Relaxed structures from a DFT study of an adlayer of CN on Si-terminated PtSi(011) (axes b < a < c)

They can include metastable forms and reference structures, such as a clean host or a free molecule. Learned potentials proposed many of the starting structures, and made any amorphous part.

A slab (C8N8Pt48Si48), relaxed in rev-vdW-DF2 with the first 48 atoms held:
112
Lattice="13.2958 0 0 -5.9615 11.8844 0 0 0 25" pbc="T T F"
Si 6.135 1.099 6
Si 12.101 1.52 6
Si 1.321 4.07 6
Si 7.286 4.491 6
Si -3.494 7.041 6
Si 2.472 7.462 6
Si 4.988 10.012 6
Si -2.342 10.433 6
Pt 3.877 0.831 6.859
Pt 8.06 2.352 6.859
Pt -0.938 3.802 6.859
Pt 3.245 5.323 6.859
Pt 7.544 6.773 6.859
Pt -1.569 8.294 6.859
Pt 2.729 9.744 6.859
Pt 6.912 11.265 6.859
Pt 10.164 0.376 7.21
Pt 1.167 1.826 7.21
Pt 5.35 3.347 7.21
Pt 9.648 4.797 7.21
Pt 0.535 6.318 7.21
Pt 4.834 7.768 7.21
Pt -4.279 9.289 7.21
Pt 0.019 10.739 7.21
Si 7.906 0.108 8.069
Si 10.422 2.658 8.069
Si 3.091 3.079 8.069
Si 5.607 5.629 8.069
Si -1.723 6.051 8.069
Si 0.793 8.601 8.069
Si 6.758 9.022 8.069
Si -4.021 11.572 8.069
Si 4.608 0.151 9.099
Si 7.124 2.701 9.099
Si -0.206 3.122 9.099
Si 2.31 5.672 9.099
Si 8.275 6.093 9.099
Si -2.505 8.643 9.099
Si 3.461 9.065 9.099
Si 5.977 11.615 9.099
Pt 0.567 0.984 9.958
Pt 4.866 2.433 9.958
Pt 9.049 3.955 9.958
Pt 0.051 5.405 9.958
Pt 4.234 6.926 9.958
Pt 8.533 8.376 9.958
Pt -0.58 9.897 9.958
Pt 3.719 11.347 9.958
Pt 6.937 0.469 10.262
Pt 11.177 1.956 10.262
Pt 2.123 3.44 10.263
Pt 6.364 4.925 10.263
Pt -2.692 6.412 10.262
Pt 1.55 7.897 10.263
Pt 5.79 9.382 10.263
Pt -3.265 10.868 10.263
Si 2.853 1.294 11.079
Si 8.932 1.645 11.079
Si -1.963 4.267 11.077
Si 4.119 4.616 11.078
Si 6.52 7.237 11.078
Si -0.695 7.587 11.078
Si 1.706 10.209 11.079
Si 7.786 10.558 11.079
Si -0.44 1.202 12.295
Si 5.518 1.628 12.293
Si 8.037 4.176 12.289
Si 0.703 4.6 12.292
Si 3.226 7.145 12.292
Si 9.184 7.57 12.293
Si -1.589 10.116 12.292
Si 4.369 10.541 12.293
Pt 10.506 0.969 13.051
Pt 1.545 2.397 13.056
Pt 5.692 3.938 13.054
Pt 10.023 5.361 13.059
Pt 0.879 6.91 13.054
Pt 5.212 8.338 13.055
Pt -3.936 9.88 13.055
Pt 0.397 11.31 13.054
Pt 3.572 0.412 13.164
Pt 7.829 1.895 13.168
Pt -1.244 3.382 13.159
Pt 3.011 4.861 13.164
Pt 7.239 6.354 13.163
Pt -1.805 7.831 13.163
Pt 2.424 9.324 13.163
Pt 6.677 10.802 13.165
Si 1.303 0.153 14.101
Si 3.797 2.716 14.101
Si 9.786 3.122 14.11
Si -1.016 5.688 14.097
Si 4.97 6.096 14.101
Si 7.465 8.659 14.101
Si 0.155 9.067 14.101
Si 2.648 11.628 14.098
N 9.48 3.275 15.795
C 0.893 0.351 15.87
C 4.167 2.441 15.868
C -0.661 5.399 15.865
C 4.564 6.291 15.87
C 7.826 8.37 15.868
C -0.253 9.263 15.87
C 3.011 11.364 15.868
N 0.604 0.476 16.994
N 4.423 2.244 16.99
C 9.264 3.367 16.964
N -0.435 5.186 16.989
N 4.284 6.412 16.997
N 8.069 8.152 16.988
N -0.537 9.387 16.995
N 3.251 11.184 16.996

A slab (C9N9Pt48Si48), relaxed in rev-vdW-DF2 with the first 48 atoms held:
114
Lattice="13.2958 0 0 -5.9615 11.8844 0 0 0 25" pbc="T T F"
Si 6.135 1.099 6
Si 12.101 1.52 6
Si 1.321 4.07 6
Si 7.286 4.491 6
Si -3.494 7.041 6
Si 2.472 7.462 6
Si 4.988 10.012 6
Si -2.342 10.433 6
Pt 3.877 0.831 6.859
Pt 8.06 2.352 6.859
Pt -0.938 3.802 6.859
Pt 3.245 5.323 6.859
Pt 7.544 6.773 6.859
Pt -1.569 8.294 6.859
Pt 2.729 9.744 6.859
Pt 6.912 11.265 6.859
Pt 10.164 0.376 7.21
Pt 1.167 1.826 7.21
Pt 5.35 3.347 7.21
Pt 9.648 4.797 7.21
Pt 0.535 6.318 7.21
Pt 4.834 7.768 7.21
Pt -4.279 9.289 7.21
Pt 0.019 10.739 7.21
Si 7.906 0.108 8.069
Si 10.422 2.658 8.069
Si 3.091 3.079 8.069
Si 5.607 5.629 8.069
Si -1.723 6.051 8.069
Si 0.793 8.601 8.069
Si 6.758 9.022 8.069
Si -4.021 11.572 8.069
Si 4.608 0.151 9.099
Si 7.124 2.701 9.099
Si -0.206 3.122 9.099
Si 2.31 5.672 9.099
Si 8.275 6.093 9.099
Si -2.505 8.643 9.099
Si 3.461 9.065 9.099
Si 5.977 11.615 9.099
Pt 0.567 0.984 9.958
Pt 4.866 2.433 9.958
Pt 9.049 3.955 9.958
Pt 0.051 5.405 9.958
Pt 4.234 6.926 9.958
Pt 8.533 8.376 9.958
Pt -0.58 9.897 9.958
Pt 3.719 11.347 9.958
Pt 5.78 9.383 10.246
Pt 6.95 0.457 10.287
Pt 11.173 1.961 10.266
Pt 2.139 3.423 10.281
Pt 6.371 4.926 10.261
Pt -2.676 6.428 10.29
Pt 1.537 7.926 10.259
Pt -3.27 10.868 10.252
Si 7.762 10.579 11.047
Si 8.932 1.644 11.078
Si -1.963 4.275 11.086
Si 4.126 4.613 11.068
Si 6.532 7.236 11.072
Si 2.877 1.275 11.164
Si -0.718 7.638 11.171
Si 1.707 10.191 11.167
Si 3.237 7.126 12.243
Si -1.638 10.132 12.209
Si -0.497 1.243 12.263
Si 5.492 1.626 12.312
Si 8.04 4.185 12.291
Si 0.677 4.574 12.267
Si 9.195 7.574 12.305
Si 4.339 10.546 12.281
Pt 0.861 6.843 12.864
Pt 10.473 0.973 13.048
Pt 5.231 8.331 12.999
Pt -3.996 9.917 12.96
Pt 7.796 1.889 13.148
Pt 1.49 2.414 13.06
Pt 5.693 3.945 13.051
Pt 2.993 4.855 13.133
Pt 10.02 5.393 13.085
Pt 6.628 10.818 13.137
Pt 0.329 11.273 13.061
Pt -1.274 3.414 13.184
Pt 7.246 6.359 13.169
Pt -1.844 7.935 13.326
Pt 2.485 9.297 13.258
Pt 3.514 0.496 13.438
Si 1.144 0.212 14.074
Si 9.756 3.129 14.098
Si -1.013 5.79 14.098
Si 4.96 6.098 14.069
Si 7.447 8.678 14.07
Si 2.591 11.636 14.109
Si 3.776 2.825 14.181
Si -0.57 9.503 14.648
C 1.68 8.702 15.015
C -1.968 11.491 15.174
N 0.706 8.786 15.707
C -0.508 5.438 15.82
C 4.463 6.401 15.804
C 7.883 8.46 15.831
N -1.508 10.575 15.779
C 0.862 0.296 15.88
C 9.297 3.354 15.852
C 2.922 11.547 15.907
C 4.141 2.757 15.974
N -0.154 5.188 16.904
N 4.064 6.669 16.867
N 8.215 8.313 16.941
N 0.676 0.342 17.031
N 8.976 3.524 16.961
N 4.403 2.7 17.109
N 3.132 11.498 17.053

A slab (C9N9Pt48Si48), relaxed in rev-vdW-DF2 with the first 48 atoms held:
114
Lattice="13.2958 0 0 -5.9615 11.8844 0 0 0 25" pbc="T T F"
Si 6.135 1.099 6
Si 12.101 1.52 6
Si 1.321 4.07 6
Si 7.286 4.491 6
Si -3.494 7.041 6
Si 2.472 7.462 6
Si 4.988 10.012 6
Si -2.342 10.433 6
Pt 3.877 0.831 6.859
Pt 8.06 2.352 6.859
Pt -0.938 3.802 6.859
Pt 3.245 5.323 6.859
Pt 7.544 6.773 6.859
Pt -1.569 8.294 6.859
Pt 2.729 9.744 6.859
Pt 6.912 11.265 6.859
Pt 10.164 0.376 7.21
Pt 1.167 1.826 7.21
Pt 5.35 3.347 7.21
Pt 9.648 4.797 7.21
Pt 0.535 6.318 7.21
Pt 4.834 7.768 7.21
Pt -4.279 9.289 7.21
Pt 0.019 10.739 7.21
Si 7.906 0.108 8.069
Si 10.422 2.658 8.069
Si 3.091 3.079 8.069
Si 5.607 5.629 8.069
Si -1.723 6.051 8.069
Si 0.793 8.601 8.069
Si 6.758 9.022 8.069
Si -4.021 11.572 8.069
Si 4.608 0.151 9.099
Si 7.124 2.701 9.099
Si -0.206 3.122 9.099
Si 2.31 5.672 9.099
Si 8.275 6.093 9.099
Si -2.505 8.643 9.099
Si 3.461 9.065 9.099
Si 5.977 11.615 9.099
Pt 0.567 0.984 9.958
Pt 4.866 2.433 9.958
Pt 9.049 3.955 9.958
Pt 0.051 5.405 9.958
Pt 4.234 6.926 9.958
Pt 8.533 8.376 9.958
Pt -0.58 9.897 9.958
Pt 3.719 11.347 9.958
Pt 5.78 9.383 10.245
Pt 6.95 0.457 10.287
Pt 11.172 1.961 10.265
Pt 2.139 3.423 10.281
Pt 6.371 4.926 10.262
Pt -2.676 6.428 10.29
Pt 1.537 7.926 10.259
Pt -3.27 10.868 10.252
Si 7.762 10.579 11.047
Si 8.932 1.644 11.078
Si -1.963 4.275 11.085
Si 4.126 4.613 11.068
Si 6.532 7.236 11.072
Si 2.877 1.275 11.164
Si -0.718 7.638 11.171
Si 1.707 10.191 11.167
Si 3.237 7.127 12.243
Si -1.638 10.132 12.209
Si -0.497 1.242 12.263
Si 5.492 1.626 12.313
Si 8.039 4.185 12.291
Si 0.676 4.574 12.267
Si 9.195 7.574 12.305
Si 4.338 10.546 12.28
Pt 0.861 6.843 12.864
Pt 10.473 0.973 13.048
Pt 5.231 8.331 12.999
Pt -3.996 9.917 12.96
Pt 7.796 1.889 13.149
Pt 1.49 2.414 13.059
Pt 5.692 3.945 13.052
Pt 2.992 4.855 13.132
Pt 10.02 5.393 13.085
Pt 6.628 10.818 13.137
Pt 0.328 11.273 13.062
Pt -1.274 3.414 13.183
Pt 7.246 6.359 13.17
Pt -1.844 7.935 13.326
Pt 2.484 9.298 13.258
Pt 3.514 0.496 13.439
Si 1.144 0.212 14.074
Si 9.756 3.129 14.097
Si -1.013 5.789 14.097
Si 4.959 6.098 14.068
Si 7.447 8.678 14.07
Si 2.592 11.636 14.109
Si 3.776 2.825 14.181
Si -0.57 9.503 14.649
C 1.681 8.702 15.016
C -1.969 11.49 15.175
N 0.706 8.786 15.707
C -0.51 5.432 15.819
C 4.46 6.404 15.802
C 7.882 8.46 15.832
N -1.509 10.574 15.78
C 0.856 0.296 15.878
C 9.303 3.353 15.853
C 2.923 11.547 15.907
C 4.133 2.76 15.975
N -0.156 5.176 16.901
N 4.061 6.677 16.864
N 8.21 8.313 16.942
N 0.661 0.343 17.028
N 8.992 3.523 16.965
N 4.381 2.709 17.114
N 3.133 11.498 17.054

A slab (C9N9Pt48Si48), relaxed in rev-vdW-DF2 with the first 48 atoms held:
114
Lattice="13.2958 0 0 -5.9615 11.8844 0 0 0 25" pbc="T T F"
Si 6.135 1.099 6
Si 12.101 1.52 6
Si 1.321 4.07 6
Si 7.286 4.491 6
Si -3.494 7.041 6
Si 2.472 7.462 6
Si 4.988 10.012 6
Si -2.342 10.433 6
Pt 3.877 0.831 6.859
Pt 8.06 2.352 6.859
Pt -0.938 3.802 6.859
Pt 3.245 5.323 6.859
Pt 7.544 6.773 6.859
Pt -1.569 8.294 6.859
Pt 2.729 9.744 6.859
Pt 6.912 11.265 6.859
Pt 10.164 0.376 7.21
Pt 1.167 1.826 7.21
Pt 5.35 3.347 7.21
Pt 9.648 4.797 7.21
Pt 0.535 6.318 7.21
Pt 4.834 7.768 7.21
Pt -4.279 9.289 7.21
Pt 0.019 10.739 7.21
Si 7.906 0.108 8.069
Si 10.422 2.658 8.069
Si 3.091 3.079 8.069
Si 5.607 5.629 8.069
Si -1.723 6.051 8.069
Si 0.793 8.601 8.069
Si 6.758 9.022 8.069
Si -4.021 11.572 8.069
Si 4.608 0.151 9.099
Si 7.124 2.701 9.099
Si -0.206 3.122 9.099
Si 2.31 5.672 9.099
Si 8.275 6.093 9.099
Si -2.505 8.643 9.099
Si 3.461 9.065 9.099
Si 5.977 11.615 9.099
Pt 0.567 0.984 9.958
Pt 4.866 2.433 9.958
Pt 9.049 3.955 9.958
Pt 0.051 5.405 9.958
Pt 4.234 6.926 9.958
Pt 8.533 8.376 9.958
Pt -0.58 9.897 9.958
Pt 3.719 11.347 9.958
Pt -2.687 6.41 10.248
Pt -3.264 10.862 10.248
Pt 6.941 0.468 10.26
Pt 11.18 1.957 10.268
Pt 2.122 3.437 10.251
Pt 6.343 4.932 10.263
Pt 1.556 7.894 10.26
Pt 5.791 9.384 10.262
Si 2.868 1.288 11.06
Si 8.939 1.642 11.079
Si -1.951 4.263 11.092
Si 6.517 7.236 11.075
Si -0.686 7.581 11.075
Si 1.707 10.206 11.078
Si 7.788 10.557 11.075
Si 4.09 4.63 11.151
Si -0.448 1.197 12.294
Si 5.546 1.628 12.272
Si 8.051 4.16 12.287
Si 0.722 4.588 12.288
Si 3.242 7.134 12.308
Si 9.188 7.576 12.287
Si -1.573 10.111 12.293
Si 4.374 10.539 12.295
Pt 1.57 2.377 12.991
Pt 5.718 3.938 13.042
Pt 10.037 5.367 13.011
Pt 0.88 6.897 13.032
Pt 5.223 8.332 13.05
Pt -3.925 9.888 13.029
Pt 0.411 11.309 13.046
Pt 3.592 0.405 13.148
Pt 10.517 0.963 13.065
Pt 7.257 6.344 13.143
Pt -1.804 7.825 13.145
Pt 7.843 1.88 13.166
Pt -1.22 3.38 13.185
Pt 2.43 9.317 13.158
Pt 6.682 10.799 13.163
Pt 3.04 4.888 13.392
Si 1.318 0.146 14.081
Si 3.87 2.679 14.078
Si 9.806 3.131 14.105
Si -1.033 5.682 14.119
Si 7.48 8.653 14.091
Si 0.161 9.061 14.093
Si 2.656 11.62 14.108
Si 5.04 6.114 14.177
C 2.252 4.904 15.255
C 0.906 0.371 15.843
C 4.207 2.343 15.839
C 9.296 3.34 15.843
C 7.924 8.397 15.841
C -0.27 9.291 15.849
C -1.111 5.63 15.937
C 3.016 11.331 15.872
C 4.948 6.42 15.972
N 1.765 4.851 16.315
N 4.505 2.024 16.921
N 8.895 3.458 16.933
N 8.272 8.236 16.943
N 0.601 0.515 16.961
N -0.58 9.467 16.961
N 3.268 11.121 16.993
N -1.374 5.646 17.074
N 4.961 6.674 17.11

A slab (C10N10Pt48Si48), relaxed in rev-vdW-DF2 with the first 48 atoms held:
116
Lattice="13.2958 0 0 -5.9615 11.8844 0 0 0 25" pbc="T T F"
Si 6.135 1.099 6
Si 12.101 1.52 6
Si 1.321 4.07 6
Si 7.286 4.491 6
Si -3.494 7.041 6
Si 2.472 7.462 6
Si 4.988 10.012 6
Si -2.342 10.433 6
Pt 3.877 0.831 6.859
Pt 8.06 2.352 6.859
Pt -0.938 3.802 6.859
Pt 3.245 5.323 6.859
Pt 7.544 6.773 6.859
Pt -1.569 8.294 6.859
Pt 2.729 9.744 6.859
Pt 6.912 11.265 6.859
Pt 10.164 0.376 7.21
Pt 1.167 1.826 7.21
Pt 5.35 3.347 7.21
Pt 9.648 4.797 7.21
Pt 0.535 6.318 7.21
Pt 4.834 7.768 7.21
Pt -4.279 9.289 7.21
Pt 0.019 10.739 7.21
Si 7.906 0.108 8.069
Si 10.422 2.658 8.069
Si 3.091 3.079 8.069
Si 5.607 5.629 8.069
Si -1.723 6.051 8.069
Si 0.793 8.601 8.069
Si 6.758 9.022 8.069
Si -4.021 11.572 8.069
Si 4.608 0.151 9.099
Si 7.124 2.701 9.099
Si -0.206 3.122 9.099
Si 2.31 5.672 9.099
Si 8.275 6.093 9.099
Si -2.505 8.643 9.099
Si 3.461 9.065 9.099
Si 5.977 11.615 9.099
Pt 0.567 0.984 9.958
Pt 4.866 2.433 9.958
Pt 9.049 3.955 9.958
Pt 0.051 5.405 9.958
Pt 4.234 6.926 9.958
Pt 8.533 8.376 9.958
Pt -0.58 9.897 9.958
Pt 3.719 11.347 9.958
Pt 5.786 9.382 10.235
Pt -3.263 10.863 10.25
Pt 6.951 0.458 10.293
Pt 11.174 1.959 10.258
Pt 2.146 3.419 10.283
Pt 6.372 4.928 10.267
Pt -2.679 6.434 10.283
Pt 1.519 7.929 10.263
Si 7.774 10.573 11.041
Si 8.934 1.647 11.074
Si -1.952 4.278 11.064
Si 4.13 4.613 11.071
Si 6.544 7.233 11.082
Si 2.886 1.268 11.163
Si -0.757 7.666 11.239
Si 1.718 10.188 11.156
Si 0.712 4.554 12.227
Si 3.241 7.126 12.238
Si -1.627 10.114 12.236
Si -0.477 1.229 12.256
Si 5.5 1.636 12.308
Si 8.04 4.188 12.295
Si 9.226 7.561 12.296
Si 4.35 10.55 12.275
Pt 0.864 6.83 12.857
Pt 10.486 0.978 13.035
Pt 10.062 5.388 13.022
Pt 5.244 8.332 12.963
Pt -3.976 9.889 12.954
Pt 7.806 1.9 13.149
Pt 1.504 2.408 13.062
Pt 5.695 3.951 13.064
Pt 3.002 4.861 13.137
Pt 6.641 10.811 13.12
Pt 0.356 11.288 13.059
Pt -1.25 3.397 13.158
Pt 7.271 6.359 13.187
Pt 2.501 9.295 13.247
Pt 3.524 0.501 13.44
Pt -1.773 7.953 13.59
Si 1.158 0.196 14.075
Si 9.779 3.131 14.087
Si -0.918 5.703 14.068
Si 4.98 6.115 14.074
Si 7.447 8.672 14.085
Si 2.619 11.644 14.097
Si 3.778 2.831 14.188
Si -0.439 9.623 14.699
C 1.765 8.729 15.048
C -1.937 11.536 15.189
C -2.524 7.75 15.437
N 0.8 8.856 15.746
C 9.332 3.361 15.841
C -0.462 5.285 15.789
C 4.397 6.439 15.777
N -1.404 10.671 15.806
C 0.86 0.317 15.873
C 7.445 8.62 15.906
C 2.935 11.565 15.896
C 4.144 2.765 15.979
N -2.94 7.598 16.519
N -0.066 4.923 16.825
N 3.894 6.724 16.791
N 0.663 0.41 17.02
N 9.012 3.512 16.954
N 3.132 11.532 17.045
N 4.402 2.722 17.116
N 7.267 8.632 17.059

A slab (C10N10Pt48Si48), relaxed in rev-vdW-DF2 with the first 48 atoms held:
116
Lattice="13.2958 0 0 -5.9615 11.8844 0 0 0 25" pbc="T T F"
Si 6.135 1.099 6
Si 12.101 1.52 6
Si 1.321 4.07 6
Si 7.286 4.491 6
Si -3.494 7.041 6
Si 2.472 7.462 6
Si 4.988 10.012 6
Si -2.342 10.433 6
Pt 3.877 0.831 6.859
Pt 8.06 2.352 6.859
Pt -0.938 3.802 6.859
Pt 3.245 5.323 6.859
Pt 7.544 6.773 6.859
Pt -1.569 8.294 6.859
Pt 2.729 9.744 6.859
Pt 6.912 11.265 6.859
Pt 10.164 0.376 7.21
Pt 1.167 1.826 7.21
Pt 5.35 3.347 7.21
Pt 9.648 4.797 7.21
Pt 0.535 6.318 7.21
Pt 4.834 7.768 7.21
Pt -4.279 9.289 7.21
Pt 0.019 10.739 7.21
Si 7.906 0.108 8.069
Si 10.422 2.658 8.069
Si 3.091 3.079 8.069
Si 5.607 5.629 8.069
Si -1.723 6.051 8.069
Si 0.793 8.601 8.069
Si 6.758 9.022 8.069
Si -4.021 11.572 8.069
Si 4.608 0.151 9.099
Si 7.124 2.701 9.099
Si -0.206 3.122 9.099
Si 2.31 5.672 9.099
Si 8.275 6.093 9.099
Si -2.505 8.643 9.099
Si 3.461 9.065 9.099
Si 5.977 11.615 9.099
Pt 0.567 0.984 9.958
Pt 4.866 2.433 9.958
Pt 9.049 3.955 9.958
Pt 0.051 5.405 9.958
Pt 4.234 6.926 9.958
Pt 8.533 8.376 9.958
Pt -0.58 9.897 9.958
Pt 3.719 11.347 9.958
Pt -3.266 10.868 10.245
Pt 6.964 0.472 10.318
Pt 11.168 1.975 10.253
Pt 2.139 3.424 10.285
Pt 6.36 4.925 10.257
Pt -2.67 6.423 10.339
Pt 1.539 7.923 10.256
Pt 5.785 9.385 10.26
Si 8.924 1.678 11.114
Si -1.963 4.261 11.123
Si 4.12 4.614 11.072
Si 6.532 7.236 11.064
Si 7.77 10.582 11.053
Si 2.888 1.274 11.163
Si -0.71 7.64 11.172
Si 1.715 10.188 11.167
Si -0.488 1.232 12.239
Si 8.026 4.192 12.217
Si -1.617 10.145 12.21
Si 5.517 1.625 12.327
Si 0.692 4.565 12.269
Si 3.237 7.123 12.253
Si 9.201 7.573 12.299
Si 4.356 10.48 12.261
Pt 10.457 0.879 12.865
Pt 0.861 6.835 12.86
Pt 5.695 3.941 13.038
Pt 5.239 8.311 13.015
Pt -3.976 9.914 12.954
Pt 1.495 2.396 13.053
Pt 2.998 4.847 13.144
Pt 9.976 5.372 13.149
Pt 6.647 10.802 13.149
Pt 0.357 11.285 13.081
Pt 7.833 1.948 13.246
Pt -1.245 3.451 13.204
Pt 7.252 6.366 13.157
Pt -1.839 7.943 13.318
Pt 2.483 9.297 13.263
Pt 3.526 0.49 13.431
Si 1.152 0.2 14.086
Si -1.026 5.804 14.106
Si 4.967 6.085 14.081
Si 7.462 8.677 14.082
Si 2.628 11.668 14.098
Si 3.785 2.817 14.185
Si 9.242 3.497 14.489
Si -0.563 9.505 14.651
C 1.69 8.713 15.029
C 10.791 2.755 15.245
C -1.962 11.488 15.169
N 11.868 2.391 15.561
N 0.712 8.796 15.715
C -0.53 5.547 15.849
C 4.473 6.38 15.817
C 7.951 8.416 15.823
N -1.503 10.575 15.779
C 0.974 0.197 15.906
C 8.271 4.119 15.919
C 3.085 11.573 15.87
C 4.175 2.733 15.971
N 7.573 4.562 16.742
N 4.059 6.655 16.873
N 8.331 8.232 16.911
N -0.198 5.402 16.957
N 3.391 11.569 16.996
N 0.904 0.139 17.069
N 4.45 2.652 17.102

A slab (C12N12Pt48Si48), relaxed in rev-vdW-DF2 with the first 48 atoms held:
120
Lattice="13.2958 0 0 -5.9615 11.8844 0 0 0 25" pbc="T T F"
Si 6.135 1.099 6
Si 12.101 1.52 6
Si 1.321 4.07 6
Si 7.286 4.491 6
Si -3.494 7.041 6
Si 2.472 7.462 6
Si 4.988 10.012 6
Si -2.342 10.433 6
Pt 3.877 0.831 6.859
Pt 8.06 2.352 6.859
Pt -0.938 3.802 6.859
Pt 3.245 5.323 6.859
Pt 7.544 6.773 6.859
Pt -1.569 8.294 6.859
Pt 2.729 9.744 6.859
Pt 6.912 11.265 6.859
Pt 10.164 0.376 7.21
Pt 1.167 1.826 7.21
Pt 5.35 3.347 7.21
Pt 9.648 4.797 7.21
Pt 0.535 6.318 7.21
Pt 4.834 7.768 7.21
Pt -4.279 9.289 7.21
Pt 0.019 10.739 7.21
Si 7.906 0.108 8.069
Si 10.422 2.658 8.069
Si 3.091 3.079 8.069
Si 5.607 5.629 8.069
Si -1.723 6.051 8.069
Si 0.793 8.601 8.069
Si 6.758 9.022 8.069
Si -4.021 11.572 8.069
Si 4.608 0.151 9.099
Si 7.124 2.701 9.099
Si -0.206 3.122 9.099
Si 2.31 5.672 9.099
Si 8.275 6.093 9.099
Si -2.505 8.643 9.099
Si 3.461 9.065 9.099
Si 5.977 11.615 9.099
Pt 0.567 0.984 9.958
Pt 4.866 2.433 9.958
Pt 9.049 3.955 9.958
Pt 0.051 5.405 9.958
Pt 4.234 6.926 9.958
Pt 8.533 8.376 9.958
Pt -0.58 9.897 9.958
Pt 3.719 11.347 9.958
Pt 11.17 1.971 10.246
Pt 6.965 0.469 10.305
Pt 2.138 3.42 10.283
Pt 6.362 4.925 10.254
Pt -2.664 6.436 10.281
Pt 1.519 7.935 10.26
Pt 5.811 9.356 10.261
Pt -3.288 10.873 10.261
Si 4.108 4.632 11.05
Si 8.918 1.68 11.107
Si -1.935 4.263 11.084
Si 7.737 10.601 11.131
Si 2.886 1.27 11.162
Si 6.611 7.201 11.174
Si -0.753 7.681 11.237
Si 1.738 10.184 11.182
Si -0.477 1.227 12.24
Si 7.986 4.235 12.181
Si 0.708 4.558 12.236
Si 3.226 7.154 12.224
Si -1.63 10.137 12.221
Si 4.392 10.489 12.222
Si 5.515 1.629 12.309
Si 9.259 7.584 12.275
Pt 0.875 6.843 12.843
Pt 10.438 0.914 12.854
Pt 5.667 3.959 12.979
Pt 10.05 5.373 12.954
Pt 5.281 8.3 12.961
Pt -3.962 9.9 12.966
Pt 0.38 11.306 13.016
Pt 1.497 2.408 13.053
Pt 2.99 4.871 13.136
Pt 7.82 1.996 13.232
Pt -1.255 3.416 13.188
Pt 2.555 9.321 13.296
Pt 3.537 0.51 13.431
Pt 6.654 10.86 13.363
Pt 7.316 6.389 13.471
Pt -1.746 7.983 13.578
Si 4.909 6.128 14.047
Si -0.914 5.729 14.061
Si 2.605 11.687 14.104
Si 1.204 0.256 14.184
Si 3.773 2.839 14.177
Si 7.534 8.73 14.191
Si 9.409 3.434 14.377
Si -0.407 9.655 14.694
C 7.918 5.382 15.12
C 1.797 8.779 15.082
C 5.703 10.937 15.144
C -1.908 11.553 15.173
C 10.846 2.772 15.367
C -2.501 7.671 15.41
N 8.461 4.43 15.584
N 11.915 2.402 15.694
C -0.361 5.426 15.78
C 4.484 6.356 15.811
N 0.818 8.888 15.762
N -1.385 10.689 15.801
C 4.221 2.797 15.949
C 2.449 11.875 15.921
C 1.199 0.359 16.01
C 7.59 8.698 16.015
N 5.086 10.923 16.136
N -2.933 7.375 16.455
N 0.138 5.208 16.811
N 4.121 6.566 16.9
N 8.064 0.241 17.008
N 4.569 2.788 17.063
N 1.313 0.41 17.17
N 7.548 8.645 17.179

A slab (C12N12Pt48Si48), relaxed in rev-vdW-DF2 with the first 48 atoms held:
120
Lattice="13.2958 0 0 -5.9615 11.8844 0 0 0 25" pbc="T T F"
Si 6.135 1.099 6
Si 12.101 1.52 6
Si 1.321 4.07 6
Si 7.286 4.491 6
Si -3.494 7.041 6
Si 2.472 7.462 6
Si 4.988 10.012 6
Si -2.342 10.433 6
Pt 3.877 0.831 6.859
Pt 8.06 2.352 6.859
Pt -0.938 3.802 6.859
Pt 3.245 5.323 6.859
Pt 7.544 6.773 6.859
Pt -1.569 8.294 6.859
Pt 2.729 9.744 6.859
Pt 6.912 11.265 6.859
Pt 10.164 0.376 7.21
Pt 1.167 1.826 7.21
Pt 5.35 3.347 7.21
Pt 9.648 4.797 7.21
Pt 0.535 6.318 7.21
Pt 4.834 7.768 7.21
Pt -4.279 9.289 7.21
Pt 0.019 10.739 7.21
Si 7.906 0.108 8.069
Si 10.422 2.658 8.069
Si 3.091 3.079 8.069
Si 5.607 5.629 8.069
Si -1.723 6.051 8.069
Si 0.793 8.601 8.069
Si 6.758 9.022 8.069
Si -4.021 11.572 8.069
Si 4.608 0.151 9.099
Si 7.124 2.701 9.099
Si -0.206 3.122 9.099
Si 2.31 5.672 9.099
Si 8.275 6.093 9.099
Si -2.505 8.643 9.099
Si 3.461 9.065 9.099
Si 5.977 11.615 9.099
Pt 0.567 0.984 9.958
Pt 4.866 2.433 9.958
Pt 9.049 3.955 9.958
Pt 0.051 5.405 9.958
Pt 4.234 6.926 9.958
Pt 8.533 8.376 9.958
Pt -0.58 9.897 9.958
Pt 3.719 11.347 9.958
Pt 1.522 7.93 10.185
Pt 6.948 0.454 10.296
Pt 11.159 2.003 10.298
Pt 2.146 3.397 10.26
Pt 6.357 4.956 10.314
Pt -2.623 6.467 10.251
Pt 5.834 9.368 10.268
Pt -3.293 10.864 10.278
Si -1.886 4.282 11.136
Si 4.086 4.631 11.14
Si 1.74 10.159 11.112
Si 7.724 10.624 11.134
Si 2.934 1.242 11.183
Si 8.893 1.68 11.157
Si 6.65 7.21 11.265
Si -0.742 7.633 11.343
Si 7.983 4.191 12.211
Si 0.658 4.527 12.235
Si 3.298 7.133 12.193
Si 9.211 7.591 12.206
Si 4.375 10.589 12.212
Si -0.513 1.294 12.285
Si 5.559 1.567 12.261
Si -1.694 9.912 12.289
Pt 1.026 6.812 12.703
Pt 9.994 5.408 12.763
Pt 1.556 2.362 12.942
Pt 5.247 8.267 12.893
Pt 10.463 1.058 13.033
Pt 5.683 3.926 13.009
Pt -4.022 9.883 12.981
Pt 0.351 11.15 12.975
Pt 2.548 9.31 13.206
Pt 6.563 10.916 13.235
Pt 7.79 1.925 13.383
Pt -1.267 3.469 13.379
Pt 3.053 4.905 13.38
Pt 3.646 0.452 13.471
Pt 7.401 6.388 13.691
Pt -1.406 7.535 13.855
Si 2.685 11.62 14.037
Si 1.241 0.188 14.071
Si 9.716 3.313 14.147
Si 3.853 2.752 14.19
Si 5.036 6.199 14.151
Si 8.243 8.437 14.678
Si -0.253 9.469 14.68
Si -0.865 5.365 14.826
C 1.859 5.149 14.953
C 6.431 9.986 15.025
C 8.192 5.194 15.077
C 1.985 8.755 15.084
C 6.985 1.791 15.24
C -1.796 11.419 15.183
C -2.699 7.769 15.261
N 8.828 4.271 15.485
N 0.817 5.258 15.502
N 6.998 9.205 15.735
N -3.731 7.978 15.814
N 1.034 8.857 15.805
N -1.27 10.518 15.758
C 3.177 11.478 15.802
C 1.05 0.388 15.886
C 4.624 6.551 15.907
C 3.755 2.832 16.018
N 6.485 1.613 16.281
C -1.742 5.205 16.449
N 3.664 11.335 16.852
N 0.928 0.515 17.039
N 4.317 6.865 16.988
N 3.534 2.976 17.154
N -2.303 5.143 17.468
